Relaxed point defects in Y2MgTe4 (R-3m)

Each is one defect in a periodic cell, named by the atoms that it adds and removes. Nearby atoms may have rearranged, and its site needn't be the most stable one. Unless it was free, the lattice is the bulk crystal's, which may come from another functional.

Te in place of one Mg atom (Mg6Te29Y14, charge +1, atomic moments summing to 0.7 μB), relaxed in r2SCAN+rVV10:
49
Lattice="-10.789 3.7374 0 -2.1578 11.2122 0 0 -4.9832 -13.9308" pbc="T T T"
Mg -2.19 -1.241 -13.921
Mg -6.51 6.269 -13.909
Te -8.631 -0.002 -12.272
Te -10.812 3.743 -12.278
Te -6.482 3.748 -12.286
Te -2.178 3.737 -12.266
Te -4.337 0.012 -12.249
Te -8.662 7.492 -12.242
Te -4.524 7.6 -12.152
Y -2.163 1.174 -10.179
Y -10.831 1.255 -10.215
Y -6.423 1.328 -10.202
Y -8.656 4.992 -10.225
Y -4.366 5.049 -10.205
Y -10.815 8.728 -10.181
Y -6.571 8.751 -10.1
Te -2.174 -1.258 -8.562
Te -8.652 2.495 -8.65
Te -4.287 2.535 -8.618
Te -10.819 6.229 -8.62
Te -6.531 6.226 -8.569
Te -2.198 6.247 -8.612
Te -8.72 10.062 -8.587
Te -4.219 -0.101 -5.353
Te -6.413 3.736 -5.37
Te -10.767 11.219 -5.38
Te -10.745 3.716 -5.326
Te -2.122 3.731 -5.322
Te -8.654 7.424 -5.325
Te -4.29 7.466 -5.29
Y -6.369 1.21 -3.842
Y -2.126 1.234 -3.758
Y -10.777 8.787 -3.763
Y -8.576 4.913 -3.735
Y -4.285 4.968 -3.716
Y -6.518 8.633 -3.738
Y -2.11 8.707 -3.726
Te -8.415 2.362 -1.789
Te -4.28 2.468 -1.698
Te -10.764 6.225 -1.674
Te -6.458 6.212 -1.656
Te -2.129 6.218 -1.664
Te -8.602 9.95 -1.691
Te -4.311 9.963 -1.669
Te -10.786 3.734 -0.006
Mg -6.43 3.692 -0.031
Mg -4.324 7.44 -0.002
Mg -8.616 7.504 -0.009
Mg -10.751 11.203 -0.021

Y in place of one Te atom (Mg7Te27Y15, charge +1, atomic moments summing to 1.1 μB), loosely relaxed in r2SCAN+rVV10:
49
Lattice="-10.789 3.7374 0 -2.1578 11.2122 0 0 -4.9832 -13.9308" pbc="T T T"
Mg -2.579 -2.035 -13.867
Mg -6.401 -1.04 -13.926
Mg -8.698 2.476 -13.868
Mg -6.589 6.051 -13.909
Mg -2.194 6.178 -13.901
Te -4.055 -0.061 -12.393
Te -1.986 3.52 -12.448
Te -8.6 -0.075 -12.288
Te -6.367 3.627 -12.318
Te -8.348 7.532 -12.162
Te -10.613 3.606 -12.081
Te -4.185 7.224 -12.105
Y -6.38 1.176 -10.292
Y -2.007 1.16 -10.214
Y -4.264 4.802 -10.17
Y -8.484 4.916 -10.175
Y -10.698 8.624 -10.249
Y -10.662 1.148 -10.1
Y -6.289 8.701 -10.094
Te -8.557 9.922 -8.673
Te -4.221 2.317 -8.631
Te -8.454 2.418 -8.599
Te -2.071 6.054 -8.635
Te -10.665 6.173 -8.616
Te -6.329 6.167 -8.572
Te -1.995 -1.281 -8.519
Te -8.708 7.611 -5.426
Te -11.009 11.366 -5.391
Te -4.471 0.077 -5.346
Te -10.925 3.766 -5.263
Te -2.38 3.849 -5.341
Te -6.503 3.87 -5.31
Te -4.453 7.563 -5.246
Y -8.719 5.128 -3.869
Y -10.928 8.827 -3.916
Y -6.666 1.326 -3.837
Y -2.299 1.353 -3.782
Y -6.628 8.834 -3.727
Y -4.393 5.131 -3.589
Y -2.308 8.736 -3.607
Te -8.768 2.784 -1.783
Te -4.584 2.455 -1.745
Te -6.73 6.343 -1.725
Te -11.075 6.553 -1.656
Te -4.473 10.163 -1.698
Te -8.974 10.049 -1.646
Mg -4.268 7.45 -0.578
Y -1.456 5.834 -0.549
Mg -10.325 12.006 0.001

Y in place of one Te atom (Mg7Te27Y15, charge +3), loosely relaxed in r2SCAN+rVV10:
49
Lattice="-10.789 3.7374 0 -2.1578 11.2122 0 0 -4.9832 -13.9308" pbc="T T T"
Mg -6.438 -1.254 -13.915
Mg -2.147 -1.215 -13.905
Mg -4.335 2.471 -13.897
Mg -10.783 6.228 -13.926
Mg -6.488 6.224 -13.911
Te -8.611 0.003 -12.335
Te -10.768 3.748 -12.261
Te -2.148 3.713 -12.303
Te -6.505 3.759 -12.259
Te -8.635 7.452 -12.252
Te -4.332 7.47 -12.31
Te -4.311 -0.011 -12.248
Y -10.778 1.221 -10.377
Y -4.289 4.98 -10.367
Y -10.806 8.745 -10.353
Y -2.131 1.218 -10.19
Y -6.459 1.262 -10.208
Y -6.492 8.707 -10.2
Y -8.62 4.981 -10.132
Te -2.083 -1.354 -8.63
Te -8.711 2.394 -8.614
Te -4.269 2.577 -8.629
Te -6.345 6.195 -8.602
Te -10.814 6.351 -8.609
Te -8.727 9.956 -8.628
Y -2.198 6.243 -7.056
Te -4.316 0.008 -5.364
Te -10.815 11.201 -5.351
Te -10.785 3.719 -5.322
Te -6.457 3.758 -5.338
Te -2.166 3.757 -5.348
Te -8.652 7.485 -5.326
Te -4.318 7.487 -5.332
Y -2.161 1.181 -3.715
Y -6.427 1.29 -3.728
Y -8.632 4.987 -3.711
Y -6.543 8.759 -3.713
Y -4.377 4.963 -3.619
Y -10.749 8.686 -3.62
Y -2.156 8.786 -3.611
Te -8.6 2.479 -1.686
Te -4.303 2.479 -1.687
Te -10.819 6.223 -1.684
Te -2.161 6.231 -1.667
Te -6.47 6.262 -1.67
Te -8.635 9.999 -1.696
Te -4.343 9.953 -1.687
Mg -8.65 7.494 -0.007
Mg -2.157 11.195 -0.016

Y in place of one Te atom (Mg7Te27Y15, charge +5), loosely relaxed in r2SCAN+rVV10:
49
Lattice="-10.789 3.7374 0 -2.1578 11.2122 0 0 -4.9832 -13.9308" pbc="T T T"
Mg -6.422 -1.218 -13.927
Mg -2.168 -1.204 -13.919
Mg -4.325 2.423 -13.916
Te -8.671 -0.019 -12.25
Te -6.647 3.661 -12.315
Te -10.756 3.926 -12.307
Te -8.489 7.371 -12.307
Te -4.314 -0.011 -12.233
Te -2.159 3.782 -12.244
Te -4.272 7.456 -12.238
Y -10.787 1.574 -10.554
Y -4.579 4.808 -10.571
Y -10.502 8.582 -10.551
Y -6.488 1.203 -10.184
Y -2.176 1.289 -10.181
Y -6.413 8.724 -10.182
Y -8.615 4.983 -10.028
Te -2.039 -1.3 -8.614
Te -8.751 2.346 -8.581
Te -4.317 2.622 -8.616
Te -6.258 6.189 -8.585
Te -10.841 6.418 -8.59
Te -8.727 9.904 -8.616
Y -2.198 6.212 -6.766
Te -4.316 0.001 -5.371
Te -10.792 3.698 -5.325
Te -2.184 3.72 -5.308
Te -6.439 3.751 -5.342
Te -8.668 7.496 -5.339
Te -4.328 7.49 -5.295
Te -10.792 11.2 -5.338
Y -2.167 1.13 -3.698
Y -6.398 1.297 -3.715
Y -8.632 4.989 -3.749
Y -6.579 8.768 -3.704
Y -4.404 4.952 -3.575
Y -10.74 8.669 -3.593
Y -2.134 8.797 -3.583
Te -8.58 2.517 -1.672
Te -4.282 2.47 -1.659
Te -10.841 6.207 -1.674
Te -6.497 6.257 -1.66
Te -4.336 9.918 -1.665
Te -8.642 10.005 -1.699
Te -2.16 6.241 -1.645
Mg -8.723 7.446 -0.098
Mg -6.414 11.171 -0.056
Mg -10.796 11.3 -0.082
Mg -10.786 3.726 -0.035

Y in place of one Te atom (Mg7Te27Y15, charge -1, atomic moments summing to 1 μB), loosely relaxed in r2SCAN+rVV10:
49
Lattice="-10.789 3.7374 0 -2.1578 11.2122 0 0 -4.9832 -13.9308" pbc="T T T"
Mg -8.717 2.496 -13.907
Te -4.145 -0.031 -12.374
Te -2.062 3.608 -12.401
Te -8.617 -0.038 -12.272
Te -6.388 3.658 -12.334
Te -4.226 7.317 -12.16
Te -8.457 7.515 -12.207
Te -10.649 3.659 -12.13
Y -6.39 1.2 -10.308
Y -2.06 1.201 -10.265
Y -10.754 8.643 -10.271
Y -10.695 1.191 -10.153
Y -4.254 4.846 -10.24
Y -8.516 4.936 -10.216
Y -6.34 8.72 -10.176
Te -8.588 9.934 -8.702
Te -2.05 -1.256 -8.575
Te -8.491 2.444 -8.619
Te -4.246 2.376 -8.648
Te -2.105 6.115 -8.64
Te -10.703 6.18 -8.639
Te -6.35 6.19 -8.631
Te -8.661 7.578 -5.43
Te -4.426 0.044 -5.343
Te -2.356 3.808 -5.321
Te -10.985 11.338 -5.332
Te -10.885 3.635 -5.17
Te -6.39 3.886 -5.219
Te -4.357 7.501 -5.122
Y -8.689 5.097 -3.856
Y -10.892 8.769 -3.888
Y -6.619 1.313 -3.824
Y -2.245 1.311 -3.766
Y -6.589 8.794 -3.706
Y -4.229 5.103 -3.362
Y -2.221 8.607 -3.361
Te -4.596 2.351 -1.708
Te -8.664 2.829 -1.725
Te -6.726 6.323 -1.697
Te -10.993 6.449 -1.678
Te -8.893 9.98 -1.698
Te -4.468 10.185 -1.672
Y -1.518 5.843 -0.638
Mg -4.258 7.472 -0.57
Mg -10.458 11.875 -0.076
Mg -0.039 0.029 -0.023
Mg -2.56 3.09 -0.035
Mg -6.424 3.911 -0.005
Mg -6.63 11.062 -0.017

Y in place of one Te atom (Mg7Te27Y15, charge -3), relaxed in r2SCAN+rVV10:
49
Lattice="-10.789 3.7374 0 -2.1578 11.2122 0 0 -4.9832 -13.9308" pbc="T T T"
Mg -8.71 2.511 -13.929
Mg -6.481 6.212 -13.846
Mg -4.95 2.79 -13.586
Te -10.95 3.849 -12.427
Te -4.355 7.514 -12.364
Te -4.426 0.001 -12.303
Te -8.653 0.081 -12.28
Te -2.205 3.841 -12.278
Te -8.773 7.489 -12.311
Te -6.8 3.897 -12.069
Y -2.251 1.292 -10.384
Y -10.89 1.366 -10.368
Y -4.396 5.087 -10.261
Y -10.905 8.778 -10.283
Y -6.556 8.765 -10.345
Y -6.571 1.257 -10.213
Y -8.888 5.11 -10.169
Te -2.25 -1.19 -8.727
Te -8.753 2.546 -8.664
Te -4.381 2.555 -8.723
Te -6.602 6.304 -8.664
Te -2.243 6.367 -8.703
Te -8.702 9.959 -8.664
Te -11.013 6.332 -8.586
Te -4.134 -0.095 -5.363
Te -10.667 3.546 -5.281
Te -6.198 3.728 -5.333
Te -4.124 7.32 -5.297
Te -10.683 11.024 -5.206
Te -1.935 3.631 -5.093
Te -8.724 7.608 -5.091
Y -8.468 4.962 -3.89
Y -6.34 1.18 -3.848
Y -6.288 8.585 -3.79
Y -2.008 1.074 -3.675
Y -1.978 8.514 -3.561
Y -4.04 4.904 -3.505
Y -11.025 8.865 -3.066
Te -8.387 2.684 -1.79
Te -4.354 2.199 -1.731
Te -10.518 5.998 -1.711
Te -6.272 6.201 -1.663
Te -8.29 9.843 -1.7
Te -4.118 9.757 -1.627
Mg -10.456 11.329 -0.555
Mg -2.075 3.442 -0.53
Y -2.504 6.463 -0.471
Mg -6.41 3.731 -0.011
Mg -12.821 14.869 -0.039

Y in place of one Te atom (Mg7Te27Y15, charge +2, atomic moments summing to 0.5 μB), loosely relaxed in r2SCAN+rVV10:
49
Lattice="-10.789 3.7374 0 -2.1578 11.2122 0 0 -4.9832 -13.9308" pbc="T T T"
Mg -2.627 -2.069 -13.891
Mg -6.365 -0.986 -13.916
Mg -6.589 6.022 -13.859
Mg -8.685 2.451 -13.84
Mg -2.19 6.095 -13.83
Te -4.006 -0.046 -12.406
Te -1.964 3.475 -12.446
Te -8.579 -0.092 -12.29
Te -6.368 3.613 -12.312
Te -8.326 7.522 -12.155
Te -4.158 7.22 -12.109
Te -10.563 3.561 -11.986
Y -6.377 1.177 -10.27
Y -1.995 1.15 -10.155
Y -4.256 4.791 -10.169
Y -10.662 8.613 -10.238
Y -8.444 4.907 -10.135
Y -6.268 8.69 -10.093
Y -10.639 1.109 -10.047
Te -8.528 9.916 -8.673
Te -4.219 2.315 -8.614
Te -8.438 2.404 -8.565
Te -2.052 6.007 -8.628
Te -10.635 6.168 -8.608
Te -6.292 6.17 -8.561
Te -1.985 -1.302 -8.502
Te -8.678 7.6 -5.49
Te -6.56 3.859 -5.358
Te -2.398 3.875 -5.352
Te -11.083 11.344 -5.366
Te -4.516 0.101 -5.35
Te -10.964 3.867 -5.314
Te -4.488 7.577 -5.277
Y -10.862 8.761 -4.007
Y -8.73 5.141 -3.877
Y -6.719 1.331 -3.844
Y -2.353 1.384 -3.784
Y -4.47 5.116 -3.657
Y -6.634 8.853 -3.745
Y -2.371 8.867 -3.693
Te -4.64 2.473 -1.762
Te -8.838 2.809 -1.809
Te -6.717 6.371 -1.74
Te -11.118 6.631 -1.683
Te -9.064 10.057 -1.664
Te -4.501 10.167 -1.703
Mg -4.186 7.434 -0.679
Y -1.331 5.783 -0.375
Mg -10.306 12.085 -0.006

Y in place of one Te atom (Mg7Te27Y15, charge +4, atomic moments summing to 0.4 μB), loosely relaxed in r2SCAN+rVV10:
49
Lattice="-10.789 3.7374 0 -2.1578 11.2122 0 0 -4.9832 -13.9308" pbc="T T T"
Mg -6.431 -1.234 -13.921
Mg -2.159 -1.212 -13.913
Mg -4.326 2.446 -13.906
Te -8.642 -0.005 -12.298
Te -6.561 3.724 -12.277
Te -2.152 3.743 -12.276
Te -10.761 3.82 -12.277
Te -8.579 7.419 -12.27
Te -4.306 7.465 -12.276
Te -4.312 -0.01 -12.243
Y -10.783 1.401 -10.455
Y -4.435 4.896 -10.456
Y -10.652 8.663 -10.443
Y -6.474 1.235 -10.2
Y -2.151 1.253 -10.185
Y -6.456 8.717 -10.19
Y -8.619 4.983 -10.086
Te -2.067 -1.324 -8.615
Te -8.724 2.375 -8.591
Te -4.293 2.593 -8.617
Te -6.312 6.197 -8.585
Te -10.826 6.38 -8.59
Te -8.725 9.937 -8.615
Y -2.194 6.221 -6.947
Te -4.316 0.004 -5.367
Te -10.81 11.198 -5.352
Te -10.788 3.71 -5.322
Te -2.175 3.742 -5.334
Te -6.447 3.754 -5.338
Te -8.657 7.487 -5.331
Te -4.316 7.484 -5.325
Y -2.164 1.16 -3.709
Y -6.417 1.29 -3.726
Y -8.632 4.986 -3.727
Y -6.554 8.76 -3.713
Y -4.387 4.959 -3.6
Y -10.746 8.679 -3.613
Y -2.148 8.788 -3.602
Te -8.592 2.494 -1.679
Te -4.295 2.472 -1.674
Te -10.828 6.218 -1.679
Te -2.159 6.234 -1.656
Te -6.482 6.26 -1.662
Te -4.342 9.937 -1.679
Te -8.637 10 -1.697
Mg -8.684 7.471 -0.053
Mg -6.452 11.192 -0.016
Mg -2.158 11.197 -0.03
Mg -10.789 11.254 -0.039

Y in place of one Te atom (Mg7Te27Y15, charge -2, atomic moments summing to 0.5 μB), loosely relaxed in r2SCAN+rVV10:
49
Lattice="-10.789 3.7374 0 -2.1578 11.2122 0 0 -4.9832 -13.9308" pbc="T T T"
Mg -8.729 2.508 -13.921
Mg -6.513 6.23 -13.85
Mg -4.996 2.819 -13.646
Te -10.954 3.84 -12.42
Te -4.38 7.494 -12.351
Te -8.661 0.075 -12.274
Te -4.426 0.058 -12.291
Te -2.24 3.824 -12.256
Te -8.778 7.503 -12.301
Te -6.795 3.905 -12.062
Y -10.894 1.346 -10.347
Y -2.249 1.291 -10.349
Y -10.905 8.777 -10.268
Y -6.553 8.78 -10.333
Y -6.572 1.271 -10.189
Y -4.396 5.072 -10.22
Y -8.87 5.126 -10.132
Te -2.247 -1.196 -8.713
Te -4.388 2.547 -8.683
Te -8.771 2.554 -8.656
Te -2.241 6.357 -8.68
Te -8.703 9.964 -8.659
Te -11.011 6.34 -8.568
Te -6.592 6.331 -8.648
Te -4.134 -0.097 -5.377
Te -10.666 3.531 -5.274
Te -6.194 3.743 -5.333
Te -4.112 7.314 -5.306
Te -10.675 11.023 -5.238
Te -1.939 3.628 -5.119
Te -8.715 7.6 -5.124
Y -6.336 1.186 -3.87
Y -8.473 4.96 -3.904
Y -6.283 8.584 -3.813
Y -2.013 1.074 -3.694
Y -1.967 8.491 -3.57
Y -4.027 4.908 -3.514
Y -10.97 8.836 -3.163
Te -8.389 2.684 -1.798
Te -4.355 2.201 -1.745
Te -10.523 6 -1.726
Te -6.28 6.196 -1.676
Te -8.287 9.824 -1.711
Te -4.116 9.76 -1.646
Mg -10.418 11.34 -0.556
Mg -2.074 3.408 -0.511
Y -2.48 6.46 -0.428
Mg -6.411 3.739 -0.019
Mg -12.823 14.866 -0.043

Y in place of one Mg atom (Mg6Te28Y15, charge +1), relaxed in r2SCAN+rVV10:
49
Lattice="-10.789 3.7374 0 -2.1578 11.2122 0 0 -4.9832 -13.9308" pbc="T T T"
Mg -6.522 6.23 -13.929
Te -4.317 -0.007 -12.255
Te -10.789 3.715 -12.279
Te -6.452 3.744 -12.281
Te -8.65 7.484 -12.277
Te -8.584 0.026 -12.23
Te -2.162 3.672 -12.235
Te -4.368 7.502 -12.237
Y -2.15 1.204 -10.178
Y -10.784 1.254 -10.19
Y -6.444 1.271 -10.181
Y -8.629 4.98 -10.226
Y -4.322 4.977 -10.185
Y -10.786 8.708 -10.187
Y -6.507 8.727 -10.18
Te -2.169 -1.275 -8.594
Te -8.627 2.504 -8.613
Te -4.29 2.493 -8.59
Te -10.783 6.214 -8.614
Te -6.486 6.226 -8.613
Te -2.16 6.231 -8.614
Te -8.651 9.984 -8.601
Te -8.651 7.469 -5.35
Te -4.29 -0.025 -5.339
Te -10.781 3.732 -5.325
Te -6.455 3.734 -5.329
Te -2.157 3.747 -5.329
Te -4.315 7.459 -5.328
Te -10.771 11.235 -5.347
Y -6.433 1.234 -3.761
Y -2.157 1.254 -3.753
Y -8.618 4.985 -3.756
Y -6.497 8.69 -3.759
Y -2.157 8.707 -3.752
Y -10.791 8.757 -3.762
Y -4.312 4.981 -3.716
Te -8.573 2.46 -1.703
Te -4.29 2.477 -1.664
Te -6.488 6.217 -1.66
Te -2.152 6.247 -1.662
Te -10.778 6.287 -1.704
Te -4.355 9.935 -1.71
Te -8.624 9.966 -1.687
Mg -6.42 3.734 -0.009
Mg -2.178 3.779 -0.01
Mg -4.337 7.43 -0.006
Mg -8.606 7.513 -0.003
Mg -10.762 11.166 -0.004
Y -12.944 14.946 -0.004

Mg in place of one Te atom (Mg8Te27Y14, charge +2), loosely relaxed in r2SCAN+rVV10:
49
Lattice="-10.789 3.7374 0 -2.1578 11.2122 0 0 -4.9832 -13.9308" pbc="T T T"
Te -8.647 -0.016 -12.28
Te -4.317 -0.005 -12.27
Te -10.786 3.728 -12.254
Te -6.481 3.762 -12.252
Te -2.155 3.753 -12.253
Te -4.304 7.454 -12.263
Te -8.656 7.468 -12.247
Y -10.791 1.257 -10.293
Y -4.326 4.969 -10.281
Y -10.784 8.725 -10.267
Y -6.48 1.235 -10.229
Y -2.157 1.247 -10.217
Y -8.631 4.983 -10.172
Y -6.467 8.712 -10.226
Te -2.125 -1.284 -8.632
Te -8.678 2.436 -8.62
Te -4.312 2.526 -8.629
Te -6.418 6.216 -8.611
Te -10.809 6.288 -8.607
Te -8.669 9.956 -8.629
Mg -2.188 6.26 -7.336
Te -4.323 -0.001 -5.356
Te -2.165 3.797 -5.395
Te -4.274 7.454 -5.397
Te -10.851 11.17 -5.412
Te -10.786 3.736 -5.332
Te -6.474 3.741 -5.335
Te -8.638 7.48 -5.331
Y -6.488 1.241 -3.769
Y -2.169 1.248 -3.766
Y -6.475 8.721 -3.76
Y -8.633 4.989 -3.718
Y -4.344 4.97 -3.697
Y -10.772 8.703 -3.692
Y -2.16 8.751 -3.7
Te -8.614 2.477 -1.683
Te -4.321 2.471 -1.689
Te -10.817 6.226 -1.675
Te -6.477 6.249 -1.665
Te -2.161 6.242 -1.67
Te -8.629 9.976 -1.699
Te -4.329 9.963 -1.691
Mg -6.454 3.737 -0.023
Mg -2.171 3.746 -0.015
Mg -8.651 7.481 -0.037
Mg -4.323 7.472 -0.01
Mg -10.784 11.214 -0.029
Mg -6.472 11.207 -0.031
Mg -2.16 11.194 -0.045

Mg in place of one Te atom (Mg8Te27Y14, charge +4), relaxed in r2SCAN+rVV10:
49
Lattice="-10.789 3.7374 0 -2.1578 11.2122 0 0 -4.9832 -13.9308" pbc="T T T"
Te -8.689 -0.023 -12.256
Te -4.311 -0.005 -12.281
Te -6.601 3.67 -12.343
Te -2.162 3.794 -12.258
Te -10.78 3.882 -12.338
Te -8.524 7.41 -12.336
Te -4.262 7.451 -12.248
Y -10.795 1.55 -10.499
Y -4.561 4.826 -10.517
Y -10.527 8.595 -10.498
Y -6.502 1.189 -10.225
Y -2.187 1.308 -10.221
Y -6.401 8.724 -10.223
Y -8.621 4.986 -10.127
Te -4.349 2.571 -8.662
Te -8.674 9.906 -8.651
Te -2.077 -1.246 -8.65
Te -8.717 2.403 -8.634
Te -6.342 6.199 -8.639
Te -10.815 6.357 -8.641
Mg -2.174 6.216 -6.224
Te -4.33 -0.004 -5.363
Te -10.806 3.722 -5.357
Te -6.466 3.729 -5.364
Te -2.179 3.684 -5.372
Te -8.647 7.487 -5.367
Te -4.357 7.497 -5.364
Te -10.758 11.215 -5.383
Y -8.639 4.986 -3.771
Y -2.175 1.15 -3.713
Y -6.416 1.286 -3.716
Y -4.406 4.944 -3.655
Y -10.736 8.665 -3.663
Y -6.56 8.752 -3.716
Y -2.145 8.799 -3.662
Te -8.6 2.516 -1.689
Te -4.294 2.469 -1.679
Te -10.834 6.211 -1.689
Te -6.504 6.238 -1.685
Te -2.164 6.238 -1.704
Te -4.333 9.927 -1.682
Te -8.645 9.988 -1.714
Mg -0.002 -0.007 -0.053
Mg -8.71 7.441 -0.108
Mg -6.424 11.175 -0.07
Mg -10.808 11.287 -0.105
Mg -6.438 3.771 -0.022
Mg -2.175 3.772 -0.028
Mg -4.315 7.411 -0.028

Mg in place of one Te atom (Mg8Te27Y14, charge -2), relaxed in r2SCAN+rVV10:
49
Lattice="-10.789 3.7374 0 -2.1578 11.2122 0 0 -4.9832 -13.9308" pbc="T T T"
Mg -6.436 -1.182 -13.926
Mg -6.468 6.224 -13.839
Te -4.346 -0.002 -12.308
Te -10.819 3.74 -12.343
Te -6.46 3.699 -12.305
Te -2.153 3.75 -12.33
Te -8.682 7.476 -12.31
Te -4.301 7.519 -12.304
Te -8.644 -0.005 -12.248
Y -2.161 1.245 -10.352
Y -6.442 1.213 -10.254
Y -10.787 1.286 -10.256
Y -8.665 4.965 -10.299
Y -4.293 4.979 -10.305
Y -6.485 8.758 -10.295
Y -10.846 8.699 -10.248
Te -2.178 -1.22 -8.677
Te -4.288 2.502 -8.681
Te -10.814 6.198 -8.657
Te -6.489 6.232 -8.726
Te -8.607 2.498 -8.649
Te -2.188 6.259 -8.642
Te -8.661 9.935 -8.649
Te -4.292 -0.011 -5.394
Te -10.802 3.539 -5.253
Te -6.262 3.816 -5.262
Te -8.76 7.588 -5.258
Te -2.14 3.856 -5.096
Te -4.204 7.396 -5.098
Te -10.874 11.166 -5.101
Y -8.612 4.974 -3.895
Y -2.134 1.232 -3.783
Y -6.444 1.27 -3.806
Y -6.469 8.705 -3.784
Y -4.217 5.022 -3.286
Y -2.151 8.636 -3.309
Y -10.834 8.764 -3.329
Te -4.458 2.321 -1.684
Te -8.487 2.675 -1.736
Te -10.679 6.033 -1.723
Te -6.693 6.223 -1.712
Te -8.403 9.897 -1.677
Te -4.358 10.181 -1.676
Mg -2.151 6.233 -0.969
Mg -2.162 3.464 -0.393
Mg -4.555 7.608 -0.387
Mg -10.532 11.359 -0.402
Mg -8.72 7.468 -0.001
Mg -12.888 14.888 -0.003

Mg in place of one Te atom (Mg8Te27Y14, charge +3, atomic moments summing to 0.3 μB), relaxed in r2SCAN+rVV10:
49
Lattice="-10.789 3.7374 0 -2.1578 11.2122 0 0 -4.9832 -13.9308" pbc="T T T"
Te -8.665 -0.02 -12.277
Te -4.317 -0.013 -12.277
Te -6.528 3.725 -12.289
Te -10.782 3.787 -12.289
Te -2.162 3.769 -12.261
Te -8.605 7.44 -12.284
Te -4.291 7.451 -12.262
Y -10.794 1.385 -10.387
Y -4.432 4.901 -10.379
Y -10.671 8.662 -10.373
Y -6.494 1.21 -10.231
Y -2.174 1.272 -10.222
Y -6.439 8.712 -10.224
Y -8.629 4.979 -10.149
Te -2.108 -1.27 -8.641
Te -8.696 2.417 -8.623
Te -4.332 2.535 -8.64
Te -6.391 6.207 -8.617
Te -10.816 6.313 -8.621
Te -8.672 9.93 -8.638
Mg -2.171 6.233 -6.777
Te -4.326 0 -5.373
Te -6.465 3.747 -5.351
Te -2.169 3.768 -5.389
Te -8.648 7.486 -5.352
Te -4.299 7.473 -5.388
Te -10.815 11.19 -5.398
Te -10.788 3.727 -5.349
Y -2.168 1.203 -3.753
Y -6.45 1.27 -3.749
Y -8.635 4.991 -3.741
Y -4.37 4.965 -3.672
Y -10.753 8.693 -3.672
Y -6.517 8.739 -3.748
Y -2.153 8.775 -3.678
Te -8.607 2.491 -1.687
Te -4.308 2.472 -1.693
Te -10.825 6.224 -1.685
Te -6.485 6.249 -1.678
Te -2.161 6.243 -1.685
Te -4.334 9.949 -1.693
Te -8.632 9.985 -1.709
Mg -0.005 -0.012 -0.052
Mg -8.674 7.466 -0.07
Mg -10.792 11.243 -0.059
Mg -6.446 3.751 -0.026
Mg -2.175 3.754 -0.021
Mg -4.319 7.446 -0.015
Mg -6.451 11.197 -0.048

Mg in place of one Te atom (Mg8Te27Y14, charge +1, atomic moments summing to 0.5 μB), loosely relaxed in r2SCAN+rVV10:
49
Lattice="-10.789 3.7374 0 -2.1578 11.2122 0 0 -4.9832 -13.9308" pbc="T T T"
Te -8.629 0.008 -12.312
Te -4.32 -0.002 -12.286
Te -2.169 3.723 -12.291
Te -4.338 7.47 -12.296
Te -10.775 3.686 -12.248
Te -6.435 3.788 -12.249
Te -8.688 7.478 -12.247
Y -10.79 1.113 -10.266
Y -10.894 8.784 -10.265
Y -2.143 1.223 -10.223
Y -6.465 1.267 -10.233
Y -8.634 4.978 -10.183
Y -4.208 5.045 -10.238
Y -6.505 8.71 -10.234
Te -2.136 -1.32 -8.658
Te -8.705 9.971 -8.658
Te -8.683 2.429 -8.641
Te -4.279 2.54 -8.646
Te -6.418 6.219 -8.632
Te -10.812 6.3 -8.634
Mg -2.207 6.278 -7.331
Te -4.323 -0.005 -5.355
Te -2.164 3.795 -5.387
Te -4.271 7.447 -5.377
Te -10.842 11.178 -5.388
Te -10.785 3.733 -5.331
Te -6.469 3.739 -5.327
Te -8.634 7.478 -5.331
Y -6.483 1.24 -3.759
Y -2.166 1.251 -3.765
Y -6.471 8.717 -3.754
Y -8.634 4.987 -3.717
Y -4.338 4.97 -3.682
Y -10.774 8.704 -3.695
Y -2.16 8.747 -3.687
Te -8.621 2.476 -1.683
Te -4.325 2.472 -1.694
Te -10.808 6.229 -1.685
Te -6.472 6.25 -1.679
Te -2.156 6.23 -1.68
Te -8.628 9.97 -1.701
Te -4.326 9.974 -1.699
Mg -6.46 3.736 -0.01
Mg -2.161 3.742 0
Mg -8.625 7.491 -0.01
Mg -4.328 7.477 -0.005
Mg -10.786 11.191 0
Mg -6.484 11.212 -0.009
Mg -2.168 11.202 -0.011

Mg in place of one Te atom (Mg8Te27Y14, charge -1, atomic moments summing to 0.4 μB), relaxed in r2SCAN+rVV10:
49
Lattice="-10.789 3.7374 0 -2.1578 11.2122 0 0 -4.9832 -13.9308" pbc="T T T"
Mg -6.447 -1.189 -13.914
Mg -6.451 6.205 -13.878
Te -10.875 3.727 -12.366
Te -2.2 3.688 -12.367
Te -8.667 -0.007 -12.262
Te -4.388 -0.032 -12.262
Te -6.524 3.697 -12.269
Te -4.331 7.448 -12.275
Te -8.686 7.457 -12.319
Y -2.19 1.221 -10.313
Y -10.82 1.259 -10.252
Y -4.33 4.938 -10.271
Y -8.705 4.964 -10.283
Y -10.865 8.682 -10.277
Y -6.52 8.721 -10.255
Y -6.493 1.196 -10.217
Te -2.204 -1.256 -8.657
Te -4.324 2.466 -8.653
Te -10.848 6.203 -8.654
Te -6.52 6.195 -8.7
Te -2.205 6.223 -8.656
Te -8.661 2.495 -8.647
Te -8.707 9.908 -8.642
Te -4.249 0.02 -5.376
Te -10.773 3.63 -5.28
Te -6.32 3.811 -5.304
Te -8.676 7.59 -5.305
Te -10.787 11.211 -5.209
Te -2.104 3.848 -5.121
Te -4.152 7.417 -5.148
Y -8.599 5.021 -3.851
Y -6.403 1.284 -3.788
Y -6.408 8.726 -3.787
Y -2.112 1.251 -3.734
Y -2.063 8.703 -3.457
Y -10.738 8.802 -3.477
Y -4.274 4.997 -3.437
Te -4.373 2.377 -1.671
Te -8.487 2.709 -1.738
Te -10.725 6.152 -1.691
Te -6.603 6.256 -1.691
Te -8.385 9.919 -1.701
Te -4.295 10.075 -1.671
Mg -2.119 6.258 -1.089
Mg -10.522 11.376 -0.413
Mg -2.195 3.494 -0.131
Mg -4.556 7.562 -0.149
Mg -8.717 7.472 0
Mg -12.9 14.899 -0.012
